Relaxed structures from a DFT study of the etch step (*O)3GeF + HCl(g) → (*O)2GeClF + *OH (HCl breaking the Ge-O back bond; Ge in place of the reacting Si atom) on α-cristobalite SiO2(101) with 4.9 single silanols per nm²

They can include metastable forms, forms that only their symmetry keeps from distorting, and reference structures, such as a clean host or a free molecule. Many lattices were held, and may come from another functional. Learned potentials proposed many of the starting structures, and made any amorphous part.

A slab (1 Cl, 1 F, 1 Ge, 16 H, 63 O and 31 Si atoms), relaxed in r2SCAN+rVV10 with the first 40 atoms held:
113
Lattice="12.8567 0 0 -2.0524 12.6918 0 0 0 22.5" pbc="T T F"
H 7.08 2.814 6
H 3.353 5.987 6
H -0.375 9.16 6
H 8.755 12.333 6
H 1.73 0.184 6.474
H 10.859 3.357 6.474
H 7.132 6.53 6.474
H 3.405 9.703 6.474
O 5.86 1.102 7.332
O 2.133 4.275 7.332
O 11.262 7.448 7.332
O 7.535 10.621 7.332
Si 6.589 2.542 7.355
Si 2.862 5.715 7.355
Si -0.866 8.888 7.355
Si 8.264 12.061 7.355
Si 2.254 0.295 7.843
O 9.267 0.518 7.774
Si 11.383 3.467 7.843
O 5.539 3.691 7.774
Si 7.656 6.64 7.843
O 1.812 6.864 7.774
Si 3.929 9.813 7.843
O 10.941 10.037 7.774
O 0 2.816 7.898
O 9.129 5.989 7.898
O 5.402 9.162 7.898
O 1.675 12.335 7.898
Si 5.232 0.017 8.345
O 2.383 1.84 8.29
Si 1.505 3.19 8.345
O 11.512 5.013 8.29
Si 10.634 6.363 8.345
O 7.785 8.186 8.29
Si 6.907 9.536 8.345
O 4.058 11.358 8.29
O 7.806 2.577 8.414
O 4.078 5.75 8.414
O 0.351 8.923 8.414
O 9.481 12.096 8.414
Si 5.378 4.893 8.85
Si 9.107 1.72 8.852
O 10.409 2.675 8.866
O 6.68 5.847 8.865
Si 1.649 8.064 8.852
O 2.953 9.02 8.867
Si 10.778 11.238 8.851
O -0.773 12.191 8.866
O 5.244 0.629 9.842
O 1.549 3.861 9.809
O 10.669 7.026 9.813
O 6.917 10.163 9.832
O 5.2 4.299 10.346
O 1.44 7.481 10.343
O 10.557 10.667 10.344
O 8.928 1.151 10.358
O 0.19 2.15 11.225
O 9.181 5.394 11.209
Si 4.554 0.423 11.286
Si 0.903 3.601 11.258
Si 9.995 6.794 11.254
O 5.518 8.485 11.292
Si 6.269 9.918 11.289
O 1.734 11.692 11.306
O 3.529 1.643 11.573
O -0.159 4.769 11.596
O 8.994 8.01 11.593
O 5.202 11.098 11.602
Si 9.491 1.413 11.859
Si 5.713 4.509 11.866
Si 1.943 7.661 11.872
Si 11.082 10.852 11.865
O -0.317 10.18 12.026
O 10.956 0.779 12.061
O 7.186 3.894 12.109
O 3.415 7.032 12.058
O 9.622 2.99 12.182
O -1.598 12.412 12.25
Si 8.726 4.323 12.343
O 5.805 6.065 12.26
O 2.065 9.223 12.272
Si 12.504 1.113 12.353
O 2.072 3.673 12.378
O 11.159 6.778 12.378
Si 4.944 7.43 12.389
O 7.441 9.985 12.402
Si 1.206 10.587 12.374
O 5.675 0.541 12.456
Si 3.358 2.763 12.735
Si -0.389 5.899 12.739
O 4.693 3.69 12.839
O 0.898 6.877 12.83
Si 8.76 9.114 12.761
O 10.033 10.11 12.847
Ge 5.067 12.342 12.805
O 8.487 0.697 12.906
O -0.149 1.797 13.818
O 8.932 4.993 13.813
O 5.026 8.044 13.881
O 1.366 11.246 13.851
H 0.736 1.709 14.202
O 3.002 2.092 14.17
H 9.828 4.938 14.177
O -0.759 5.184 14.155
H 5.892 8.268 14.242
O 8.435 8.382 14.173
H -0.364 4.323 14.339
H 8.747 7.479 14.299
F 4.876 11.603 14.334
H 5.781 2.915 14.403
H 1.803 10.722 14.527
H 3.633 1.473 14.556
Cl 6.223 2.142 15.336

A slab (1 Cl, 1 F, 1 Ge, 16 H, 63 O and 31 Si atoms), relaxed in r2SCAN+rVV10 with the first 40 atoms held:
113
Lattice="12.8567 0 0 -2.0524 12.6918 0 0 0 22.5" pbc="T T F"
H 7.08 2.814 6
H 3.353 5.987 6
H -0.375 9.16 6
H 8.755 12.333 6
H 1.73 0.184 6.474
H 10.859 3.357 6.474
H 7.132 6.53 6.474
H 3.405 9.703 6.474
O 5.86 1.102 7.332
O 2.133 4.275 7.332
O 11.262 7.448 7.332
O 7.535 10.621 7.332
Si 6.589 2.542 7.355
Si 2.862 5.715 7.355
Si -0.866 8.888 7.355
Si 8.264 12.061 7.355
Si 2.254 0.295 7.843
O 9.267 0.518 7.774
Si 11.383 3.467 7.843
O 5.539 3.691 7.774
Si 7.656 6.64 7.843
O 1.812 6.864 7.774
Si 3.929 9.813 7.843
O 10.941 10.037 7.774
O 0 2.816 7.898
O 9.129 5.989 7.898
O 5.402 9.162 7.898
O 1.675 12.335 7.898
Si 5.232 0.017 8.345
O 2.383 1.84 8.29
Si 1.505 3.19 8.345
O 11.512 5.013 8.29
Si 10.634 6.363 8.345
O 7.785 8.186 8.29
Si 6.907 9.536 8.345
O 4.058 11.358 8.29
O 7.806 2.577 8.414
O 4.078 5.75 8.414
O 0.351 8.923 8.414
O 9.481 12.096 8.414
Si 5.379 4.893 8.849
Si 10.777 11.238 8.849
Si 9.107 1.716 8.859
O 10.409 2.673 8.865
O 6.681 5.849 8.864
Si 1.651 8.066 8.857
O 2.953 9.024 8.868
O -0.77 12.187 8.869
O 5.247 0.655 9.823
O 1.562 3.832 9.821
O 10.72 7.002 9.819
O 6.833 10.211 9.816
O 5.205 4.302 10.345
O 10.535 10.668 10.339
O 8.933 1.149 10.37
O 1.475 7.503 10.363
O 0.216 2.075 11.219
O 9.231 5.328 11.17
Si 4.679 0.458 11.313
Si 0.923 3.53 11.265
Si 10.069 6.711 11.258
O 5.657 8.451 11.341
Si 6.39 9.895 11.336
O 2.043 11.667 11.501
O 3.539 1.574 11.6
O -0.146 4.684 11.615
O 9.065 7.9 11.628
O -0.175 10.24 11.785
Si -1.682 10.811 11.82
Si 9.515 1.398 11.868
Si 5.727 4.473 11.868
Si 1.999 7.633 11.893
O 3.493 7.041 12.041
O 5.4 11.023 11.98
O 10.963 0.719 12.054
O 7.207 3.82 12.05
O 9.683 2.975 12.169
O 7.715 9.976 12.241
H 6.433 1.508 12.264
Si 8.745 4.279 12.306
O 5.856 6.016 12.297
O -1.583 12.356 12.284
O 5.895 0.712 12.37
Si 12.513 1.053 12.355
O 2.085 3.608 12.393
O 11.226 6.692 12.387
Si 5.024 7.404 12.412
O 2.091 9.171 12.388
Si 1.28 10.565 12.409
Si 3.38 2.713 12.75
O 4.708 3.64 12.812
Si -0.321 5.82 12.757
O 0.976 6.786 12.822
Si 8.921 9.052 12.753
O 10.268 9.947 12.845
O 8.467 0.83 12.963
Ge 5.72 11.985 13.41
O -0.152 1.759 13.812
O 8.907 4.96 13.777
O 5.104 8.013 13.909
O 1.154 11.175 13.911
H 0.729 1.668 14.203
O 3.031 2.037 14.188
H 9.791 4.893 14.165
O -0.667 5.126 14.188
O 8.5 8.393 14.176
H -0.315 4.243 14.348
H 8.769 7.481 14.332
H 5.978 8.202 14.276
F 6.973 11.283 14.371
H 3.571 1.296 14.485
H 1.394 10.606 14.645
Cl 4.211 11.981 14.891

A slab (1 Cl, 1 F, 1 Ge, 16 H, 63 O and 31 Si atoms), relaxed in r2SCAN+rVV10 with the first 40 atoms held:
113
Lattice="12.8567 0 0 -2.0524 12.6918 0 0 0 22.5" pbc="T T F"
H 7.08 2.814 6
H 3.353 5.987 6
H -0.375 9.16 6
H 8.755 12.333 6
H 1.73 0.184 6.474
H 10.859 3.357 6.474
H 7.132 6.53 6.474
H 3.405 9.703 6.474
O 5.86 1.102 7.332
O 2.133 4.275 7.332
O 11.262 7.448 7.332
O 7.535 10.621 7.332
Si 6.589 2.542 7.355
Si 2.862 5.715 7.355
Si -0.866 8.888 7.355
Si 8.264 12.061 7.355
Si 2.254 0.295 7.843
O 9.267 0.518 7.774
Si 11.383 3.467 7.843
O 5.539 3.691 7.774
Si 7.656 6.64 7.843
O 1.812 6.864 7.774
Si 3.929 9.813 7.843
O 10.941 10.037 7.774
O 0 2.816 7.898
O 9.129 5.989 7.898
O 5.402 9.162 7.898
O 1.675 12.335 7.898
Si 5.232 0.017 8.345
O 2.383 1.84 8.29
Si 1.505 3.19 8.345
O 11.512 5.013 8.29
Si 10.634 6.363 8.345
O 7.785 8.186 8.29
Si 6.907 9.536 8.345
O 4.058 11.358 8.29
O 7.806 2.577 8.414
O 4.078 5.75 8.414
O 0.351 8.923 8.414
O 9.481 12.096 8.414
Si 5.373 4.891 8.849
Si 9.105 1.721 8.851
O 10.41 2.673 8.868
O 6.68 5.842 8.866
Si 1.652 8.066 8.852
O 2.954 9.024 8.865
Si 10.778 11.237 8.851
O -0.772 12.188 8.866
O 5.269 0.632 9.839
O 1.537 3.856 9.812
O 10.684 6.999 9.826
O 6.927 10.163 9.833
O 5.143 4.287 10.328
O 1.466 7.498 10.35
O 10.549 10.668 10.345
O 8.918 1.165 10.365
O 0.167 2.156 11.231
Si 4.557 0.419 11.267
Si 0.896 3.603 11.267
O 9.183 5.397 11.25
Si 10.033 6.777 11.282
O 5.572 8.44 11.283
Si 6.297 9.883 11.29
O 1.741 11.686 11.265
O 3.521 1.621 11.548
O -0.154 4.776 11.616
O 9.042 8.011 11.602
O 5.211 11.052 11.606
Si 5.678 4.452 11.846
Si 9.477 1.426 11.862
Si 1.97 7.688 11.879
Si 11.078 10.857 11.864
O 7.157 3.809 11.972
O -0.319 10.184 12.014
O 10.932 0.779 12.072
O 3.442 7.065 12.075
O -1.612 12.419 12.244
O 9.581 2.988 12.254
Si 8.652 4.318 12.326
O 5.81 6.006 12.251
O 2.077 9.254 12.285
Si 1.203 10.606 12.346
Si 12.485 1.119 12.358
O 2.069 3.65 12.38
O 11.185 6.744 12.413
Si 4.99 7.393 12.39
O 7.465 9.973 12.404
O 5.665 0.511 12.458
Si 3.346 2.727 12.729
O 4.667 3.654 12.826
Si -0.334 5.899 12.783
O 0.917 6.924 12.829
Si 8.785 9.104 12.77
Ge 5.05 12.301 12.788
O 8.454 0.703 12.915
O 10.046 10.116 12.864
O -0.202 1.792 13.828
O 8.763 5.048 13.775
O 1.362 11.347 13.791
O 5.134 8.012 13.876
O 2.971 1.985 14.128
H 0.702 1.842 14.174
O -0.46 5.213 14.238
H 6.022 8.165 14.222
O 8.45 8.36 14.174
H 3.393 1.136 14.306
H 12.142 4.286 14.28
H 8.815 7.476 14.304
F 4.898 11.641 14.355
H 8.233 1.698 14.52
H 8.551 4.49 14.537
H 1.439 10.797 14.575
Cl 7.886 2.427 15.537

A slab (1 Cl, 1 F, 1 Ge, 16 H, 63 O and 31 Si atoms), relaxed in r2SCAN+rVV10 with the first 40 atoms held:
113
Lattice="12.8567 0 0 -2.0524 12.6918 0 0 0 22.5" pbc="T T F"
H 7.08 2.814 6
H 3.353 5.987 6
H -0.375 9.16 6
H 8.755 12.333 6
H 1.73 0.184 6.474
H 10.859 3.357 6.474
H 7.132 6.53 6.474
H 3.405 9.703 6.474
O 5.86 1.102 7.332
O 2.133 4.275 7.332
O 11.262 7.448 7.332
O 7.535 10.621 7.332
Si 6.589 2.542 7.355
Si 2.862 5.715 7.355
Si -0.866 8.888 7.355
Si 8.264 12.061 7.355
Si 2.254 0.295 7.843
O 9.267 0.518 7.774
Si 11.383 3.467 7.843
O 5.539 3.691 7.774
Si 7.656 6.64 7.843
O 1.812 6.864 7.774
Si 3.929 9.813 7.843
O 10.941 10.037 7.774
O 0 2.816 7.898
O 9.129 5.989 7.898
O 5.402 9.162 7.898
O 1.675 12.335 7.898
Si 5.232 0.017 8.345
O 2.383 1.84 8.29
Si 1.505 3.19 8.345
O 11.512 5.013 8.29
Si 10.634 6.363 8.345
O 7.785 8.186 8.29
Si 6.907 9.536 8.345
O 4.058 11.358 8.29
O 7.806 2.577 8.414
O 4.078 5.75 8.414
O 0.351 8.923 8.414
O 9.481 12.096 8.414
Si 5.373 4.891 8.85
Si 9.106 1.722 8.851
O 10.41 2.674 8.868
O 6.681 5.842 8.866
Si 1.652 8.066 8.852
O 2.954 9.024 8.866
Si 10.778 11.237 8.852
O -0.772 12.189 8.866
O 5.268 0.632 9.84
O 1.542 3.857 9.811
O 10.682 6.997 9.827
O 6.924 10.161 9.834
O 5.14 4.289 10.329
O 1.464 7.496 10.349
O 10.55 10.673 10.347
O 8.922 1.167 10.367
O 0.159 2.158 11.22
Si 4.553 0.419 11.267
Si 0.891 3.605 11.259
O 9.171 5.405 11.253
Si 10.029 6.78 11.284
O 5.566 8.442 11.286
Si 6.294 9.884 11.291
O 1.737 11.686 11.267
O 3.518 1.623 11.547
O -0.159 4.779 11.602
O 9.044 8.019 11.6
O 5.209 11.056 11.607
Si 5.672 4.454 11.848
Si 9.474 1.435 11.866
Si 1.962 7.685 11.879
Si 11.075 10.864 11.867
O 7.15 3.81 11.975
O -0.323 10.191 12.021
O 10.929 0.791 12.089
O 3.436 7.063 12.078
O -1.616 12.427 12.248
O 9.575 2.997 12.255
Si 8.643 4.325 12.329
O 5.803 6.008 12.254
O 2.07 9.25 12.285
Si 1.202 10.606 12.35
Si 12.485 1.128 12.357
O 2.059 3.65 12.378
O 11.179 6.744 12.417
Si 4.982 7.395 12.392
O 7.461 9.975 12.405
O 5.66 0.513 12.459
Si 3.338 2.729 12.727
O 4.659 3.656 12.827
Si -0.342 5.891 12.778
O 0.908 6.918 12.826
Si 8.783 9.109 12.771
Ge 5.047 12.305 12.788
O 8.447 0.711 12.914
O 10.04 10.126 12.866
O -0.177 1.816 13.82
O 8.749 5.057 13.776
O 1.371 11.341 13.797
O 5.123 8.015 13.878
O 2.956 1.986 14.124
H 0.73 1.825 14.163
H -0.571 4.225 14.246
O -0.488 5.185 14.221
H 6.01 8.17 14.226
O 8.45 8.363 14.173
H 3.393 1.147 14.316
H 8.807 7.475 14.3
F 4.898 11.646 14.356
H 8.224 1.701 14.517
H 8.563 4.495 14.542
H 1.506 10.786 14.57
Cl 7.889 2.426 15.541

A slab (1 Cl, 1 F, 1 Ge, 16 H, 63 O and 31 Si atoms), relaxed in r2SCAN+rVV10 with the first 40 atoms held:
113
Lattice="12.8567 0 0 -2.0524 12.6918 0 0 0 22.5" pbc="T T F"
H 7.08 2.814 6
H 3.353 5.987 6
H -0.375 9.16 6
H 8.755 12.333 6
H 1.73 0.184 6.474
H 10.859 3.357 6.474
H 7.132 6.53 6.474
H 3.405 9.703 6.474
O 5.86 1.102 7.332
O 2.133 4.275 7.332
O 11.262 7.448 7.332
O 7.535 10.621 7.332
Si 6.589 2.542 7.355
Si 2.862 5.715 7.355
Si -0.866 8.888 7.355
Si 8.264 12.061 7.355
Si 2.254 0.295 7.843
O 9.267 0.518 7.774
Si 11.383 3.467 7.843
O 5.539 3.691 7.774
Si 7.656 6.64 7.843
O 1.812 6.864 7.774
Si 3.929 9.813 7.843
O 10.941 10.037 7.774
O 0 2.816 7.898
O 9.129 5.989 7.898
O 5.402 9.162 7.898
O 1.675 12.335 7.898
Si 5.232 0.017 8.345
O 2.383 1.84 8.29
Si 1.505 3.19 8.345
O 11.512 5.013 8.29
Si 10.634 6.363 8.345
O 7.785 8.186 8.29
Si 6.907 9.536 8.345
O 4.058 11.358 8.29
O 7.806 2.577 8.414
O 4.078 5.75 8.414
O 0.351 8.923 8.414
O 9.481 12.096 8.414
Si 9.108 1.721 8.849
O 10.409 2.676 8.865
Si 5.378 4.892 8.854
O 6.679 5.848 8.864
Si 1.65 8.065 8.854
O 2.953 9.022 8.867
Si 10.777 11.237 8.852
O -0.772 12.188 8.866
O 5.255 0.619 9.847
O 1.543 3.854 9.813
O 10.668 7.029 9.811
O 6.912 10.162 9.832
O 5.196 4.296 10.345
O 10.54 10.67 10.345
O 8.93 1.152 10.354
O 1.449 7.498 10.354
O 0.161 2.149 11.223
O 9.146 5.414 11.194
Si 9.975 6.805 11.245
Si 4.534 0.418 11.274
Si 0.882 3.597 11.257
O 5.5 8.474 11.277
Si 6.254 9.904 11.281
O 1.707 11.689 11.286
O 3.508 1.636 11.543
O -0.174 4.774 11.583
O 8.981 8.03 11.575
O 5.18 11.088 11.584
Si 9.477 1.44 11.855
Si 5.683 4.494 11.88
Si 1.924 7.678 11.893
Si 11.046 10.853 11.871
O -0.353 10.177 12.033
O 10.929 0.793 12.09
O 7.166 3.895 12.111
O 3.398 7.065 12.11
O 9.611 3.017 12.166
Si 8.7 4.343 12.331
O 5.776 6.055 12.266
O 2.023 9.24 12.311
O -1.63 12.413 12.257
Si 12.481 1.121 12.365
O 2.042 3.659 12.387
O 11.133 6.775 12.375
Si 4.942 7.432 12.4
O 7.412 9.982 12.404
Si 1.167 10.606 12.365
O 5.63 0.511 12.477
Si 3.334 2.744 12.721
Si -0.412 5.897 12.731
O 4.645 3.684 12.823
O 0.869 6.882 12.831
Si 8.732 9.111 12.764
Ge 5.056 12.35 12.76
O 8.433 0.751 12.885
O 10.006 10.105 12.856
O -0.147 1.812 13.822
O 8.922 5.019 13.797
O 1.331 11.343 13.811
O 5.092 8.068 13.879
O 2.965 2 14.123
H 9.826 4.971 14.144
O -0.782 5.171 14.142
O 8.394 8.334 14.148
H 0.761 1.773 14.161
H 8.694 7.421 14.238
H 5.983 8.214 14.222
H 3.406 1.163 14.308
H -0.403 4.3 14.31
F 4.952 11.651 14.331
H 1.388 10.788 14.593
H 6.8 11.637 15.202
Cl 8.061 11.681 15.447

A slab (1 Cl, 1 F, 1 Ge, 16 H, 63 O and 31 Si atoms), relaxed in r2SCAN+rVV10 with the first 40 atoms held:
113
Lattice="12.8567 0 0 -2.0524 12.6918 0 0 0 22.5" pbc="T T F"
H 7.08 2.814 6
H 3.353 5.987 6
H -0.375 9.16 6
H 8.755 12.333 6
H 1.73 0.184 6.474
H 10.859 3.357 6.474
H 7.132 6.53 6.474
H 3.405 9.703 6.474
O 5.86 1.102 7.332
O 2.133 4.275 7.332
O 11.262 7.448 7.332
O 7.535 10.621 7.332
Si 6.589 2.542 7.355
Si 2.862 5.715 7.355
Si -0.866 8.888 7.355
Si 8.264 12.061 7.355
Si 2.254 0.295 7.843
O 9.267 0.518 7.774
Si 11.383 3.467 7.843
O 5.539 3.691 7.774
Si 7.656 6.64 7.843
O 1.812 6.864 7.774
Si 3.929 9.813 7.843
O 10.941 10.037 7.774
O 0 2.816 7.898
O 9.129 5.989 7.898
O 5.402 9.162 7.898
O 1.675 12.335 7.898
Si 5.232 0.017 8.345
O 2.383 1.84 8.29
Si 1.505 3.19 8.345
O 11.512 5.013 8.29
Si 10.634 6.363 8.345
O 7.785 8.186 8.29
Si 6.907 9.536 8.345
O 4.058 11.358 8.29
O 7.806 2.577 8.414
O 4.078 5.75 8.414
O 0.351 8.923 8.414
O 9.481 12.096 8.414
Si 5.379 4.893 8.849
Si 9.107 1.719 8.853
O 10.408 2.675 8.866
O 6.68 5.849 8.865
Si 1.649 8.064 8.852
O 2.954 9.02 8.867
Si 10.779 11.238 8.852
O -0.773 12.192 8.866
O 5.235 0.634 9.841
O 1.545 3.865 9.807
O 10.665 7.024 9.815
O 6.919 10.167 9.829
O 5.205 4.296 10.344
O 1.445 7.476 10.341
O 10.566 10.666 10.346
O 8.929 1.148 10.359
O 0.164 2.173 11.227
O 9.167 5.411 11.226
Si 4.538 0.432 11.283
Si 0.89 3.618 11.253
Si 9.988 6.808 11.258
O 5.511 8.492 11.283
Si 6.261 9.925 11.281
O 1.725 11.698 11.305
O 3.514 1.653 11.574
O -0.163 4.795 11.587
O 8.993 8.032 11.591
O 5.192 11.108 11.579
Si 9.483 1.417 11.862
Si 5.709 4.513 11.865
Si 1.945 7.672 11.87
Si 11.079 10.867 11.871
O 10.946 0.785 12.081
O 7.18 3.9 12.131
O 3.414 7.041 12.071
O -0.323 10.2 12.06
O 9.613 2.995 12.174
O 5.803 6.071 12.249
O 2.074 9.239 12.246
O -1.602 12.431 12.237
Si 12.495 1.128 12.357
O 2.06 3.686 12.372
Si 8.722 4.33 12.353
O 11.151 6.794 12.383
Si 4.947 7.438 12.386
O 7.427 10.001 12.399
Si 1.208 10.595 12.384
O 5.662 0.55 12.452
Si 3.345 2.777 12.734
Si -0.391 5.918 12.737
O 4.686 3.696 12.834
O 0.893 6.898 12.83
Si 8.749 9.135 12.757
O 10.019 10.134 12.849
Ge 5.054 12.346 12.787
O 8.47 0.704 12.908
O -0.142 1.806 13.822
O 8.94 4.981 13.829
O 5.055 8.054 13.875
O 1.357 11.213 13.877
O -0.756 5.194 14.149
H 0.748 1.722 14.195
O 2.98 2.121 14.173
H 9.844 4.94 14.175
H 5.931 8.259 14.225
O 8.407 8.403 14.166
H -0.344 4.342 14.336
H 8.774 7.527 14.325
F 4.829 11.587 14.304
H 5.856 2.895 14.366
H 2.09 10.905 14.417
H 3.66 1.626 14.644
Cl 6.167 2.116 15.346

A slab (1 Cl, 1 F, 1 Ge, 16 H, 63 O and 31 Si atoms), relaxed in r2SCAN+rVV10 with the first 40 atoms held:
113
Lattice="12.8567 0 0 -2.0524 12.6918 0 0 0 22.5" pbc="T T F"
H 7.08 2.814 6
H 3.353 5.987 6
H -0.375 9.16 6
H 8.755 12.333 6
H 1.73 0.184 6.474
H 10.859 3.357 6.474
H 7.132 6.53 6.474
H 3.405 9.703 6.474
O 5.86 1.102 7.332
O 2.133 4.275 7.332
O 11.262 7.448 7.332
O 7.535 10.621 7.332
Si 6.589 2.542 7.355
Si 2.862 5.715 7.355
Si -0.866 8.888 7.355
Si 8.264 12.061 7.355
Si 2.254 0.295 7.843
O 9.267 0.518 7.774
Si 11.383 3.467 7.843
O 5.539 3.691 7.774
Si 7.656 6.64 7.843
O 1.812 6.864 7.774
Si 3.929 9.813 7.843
O 10.941 10.037 7.774
O 0 2.816 7.898
O 9.129 5.989 7.898
O 5.402 9.162 7.898
O 1.675 12.335 7.898
Si 5.232 0.017 8.345
O 2.383 1.84 8.29
Si 1.505 3.19 8.345
O 11.512 5.013 8.29
Si 10.634 6.363 8.345
O 7.785 8.186 8.29
Si 6.907 9.536 8.345
O 4.058 11.358 8.29
O 7.806 2.577 8.414
O 4.078 5.75 8.414
O 0.351 8.923 8.414
O 9.481 12.096 8.414
Si 5.38 4.892 8.849
Si 9.104 1.718 8.854
O 10.408 2.67 8.868
O 6.678 5.852 8.861
Si 1.651 8.065 8.855
O 2.952 9.025 8.864
Si 10.779 11.238 8.852
O -0.772 12.19 8.864
O 1.535 3.876 9.802
O 10.653 7.038 9.81
O 6.939 10.154 9.828
O 5.27 0.617 9.851
O 5.212 4.281 10.331
O 10.561 10.674 10.347
O 8.893 1.12 10.355
O 1.466 7.499 10.356
H 5.395 11.989 10.743
O 0.088 2.232 11.208
Si 0.847 3.661 11.239
O 9.083 5.501 11.224
Si 9.947 6.869 11.247
Si 4.533 0.508 11.288
Si 6.233 10.026 11.276
O 5.399 8.649 11.395
O 5.234 11.312 11.415
O 1.715 11.78 11.36
O 3.497 1.742 11.485
O -0.186 4.865 11.543
O 8.984 8.124 11.56
Si 9.441 1.47 11.855
Si 5.676 4.558 11.86
Si 1.923 7.721 11.897
Si 11.058 10.917 11.87
O 9.585 3.065 12.046
O 10.897 0.828 12.092
O 5.786 6.142 12.135
O -0.339 10.267 12.076
O 7.142 3.943 12.157
O 3.384 7.099 12.165
O -1.64 12.49 12.201
Si 12.448 1.18 12.343
Si 8.686 4.38 12.331
O 2.038 9.292 12.264
O 1.992 3.708 12.38
O 11.103 6.833 12.382
Si 4.93 7.483 12.43
O 7.397 10.084 12.393
Si 1.191 10.659 12.41
O 5.611 0.725 12.468
Si 3.317 2.83 12.688
Si -0.43 5.963 12.714
Si 8.715 9.212 12.738
O 4.603 3.803 12.807
O 0.841 6.957 12.833
O 9.995 10.198 12.856
O 8.461 0.817 12.951
Ge 6.908 0.378 13.545
O -0.168 1.849 13.809
O 8.965 4.969 13.819
O 1.348 11.278 13.906
O 5.129 7.962 13.962
O 2.961 2.098 14.098
H 9.886 4.947 14.121
O -0.792 5.208 14.113
O 8.354 8.459 14.134
H 0.736 1.785 14.151
H -0.369 4.36 14.29
H 8.814 7.64 14.347
H 6.035 8.134 14.252
H 3.601 1.488 14.478
H 1.919 10.804 14.517
Cl 4.795 11.187 14.486
F 6.581 1.49 14.817

A slab (1 Cl, 1 F, 1 Ge, 16 H, 63 O and 31 Si atoms), relaxed in r2SCAN+rVV10 with the first 40 atoms held:
113
Lattice="12.8567 0 0 -2.0524 12.6918 0 0 0 22.5" pbc="T T F"
H 7.08 2.814 6
H 3.353 5.987 6
H -0.375 9.16 6
H 8.755 12.333 6
H 1.73 0.184 6.474
H 10.859 3.357 6.474
H 7.132 6.53 6.474
H 3.405 9.703 6.474
O 5.86 1.102 7.332
O 2.133 4.275 7.332
O 11.262 7.448 7.332
O 7.535 10.621 7.332
Si 6.589 2.542 7.355
Si 2.862 5.715 7.355
Si -0.866 8.888 7.355
Si 8.264 12.061 7.355
Si 2.254 0.295 7.843
O 9.267 0.518 7.774
Si 11.383 3.467 7.843
O 5.539 3.691 7.774
Si 7.656 6.64 7.843
O 1.812 6.864 7.774
Si 3.929 9.813 7.843
O 10.941 10.037 7.774
O 0 2.816 7.898
O 9.129 5.989 7.898
O 5.402 9.162 7.898
O 1.675 12.335 7.898
Si 5.232 0.017 8.345
O 2.383 1.84 8.29
Si 1.505 3.19 8.345
O 11.512 5.013 8.29
Si 10.634 6.363 8.345
O 7.785 8.186 8.29
Si 6.907 9.536 8.345
O 4.058 11.358 8.29
O 7.806 2.577 8.414
O 4.078 5.75 8.414
O 0.351 8.923 8.414
O 9.481 12.096 8.414
Si 5.381 4.893 8.846
Si 9.101 1.717 8.854
O 10.408 2.666 8.869
O 6.678 5.853 8.862
Si 1.651 8.066 8.861
O 2.954 9.023 8.863
Si 10.776 11.238 8.851
O -0.771 12.188 8.866
O 5.29 0.62 9.843
O 1.546 3.841 9.823
O 10.661 7.04 9.807
O 6.946 10.154 9.827
O 5.219 4.276 10.326
O 10.527 10.693 10.348
O 8.866 1.12 10.352
O 1.469 7.523 10.372
H 5.429 11.998 10.748
O 0.087 2.186 11.217
O 9.119 5.469 11.208
Si 9.967 6.846 11.246
Si 4.561 0.48 11.277
Si 0.868 3.603 11.264
Si 6.251 10.027 11.281
O 1.748 11.751 11.338
O 5.405 8.659 11.402
O 5.269 11.326 11.426
O 3.514 1.708 11.474
O -0.148 4.817 11.584
O 8.989 8.086 11.574
Si 5.696 4.564 11.848
Si 9.428 1.447 11.851
Si 1.925 7.734 11.92
Si 11.056 10.891 11.865
O 10.879 0.773 12.037
O -0.337 10.24 11.993
O 9.6 3.038 12.056
O 7.159 3.948 12.148
O 5.794 6.147 12.118
O 3.392 7.113 12.167
Si 12.417 1.138 12.337
Si 8.71 4.363 12.325
O 2.019 9.294 12.326
O -1.642 12.458 12.257
O 5.64 0.697 12.45
O 1.999 3.591 12.429
O 11.129 6.806 12.371
Si 4.939 7.488 12.433
O 7.423 10.07 12.391
Si 1.172 10.663 12.405
Si 3.378 2.782 12.689
Si -0.408 5.94 12.728
Si 8.726 9.181 12.745
O 4.622 3.807 12.795
O 0.86 6.932 12.843
O 10.016 10.154 12.861
O 8.461 0.817 12.969
Ge 6.913 0.323 13.548
O -0.281 1.827 13.809
O 8.985 4.966 13.808
O 1.271 11.266 13.905
O 5.154 7.944 13.967
H 1.072 12.199 14.037
O 3.217 1.974 14.104
H 9.907 4.95 14.111
O -0.792 5.203 14.133
O 8.354 8.435 14.142
H 6.06 8.132 14.25
H 0.548 1.667 14.274
H -0.386 4.347 14.31
H 8.789 7.599 14.344
Cl 4.815 11.147 14.486
H 3.989 1.999 14.682
F 6.536 1.448 14.805
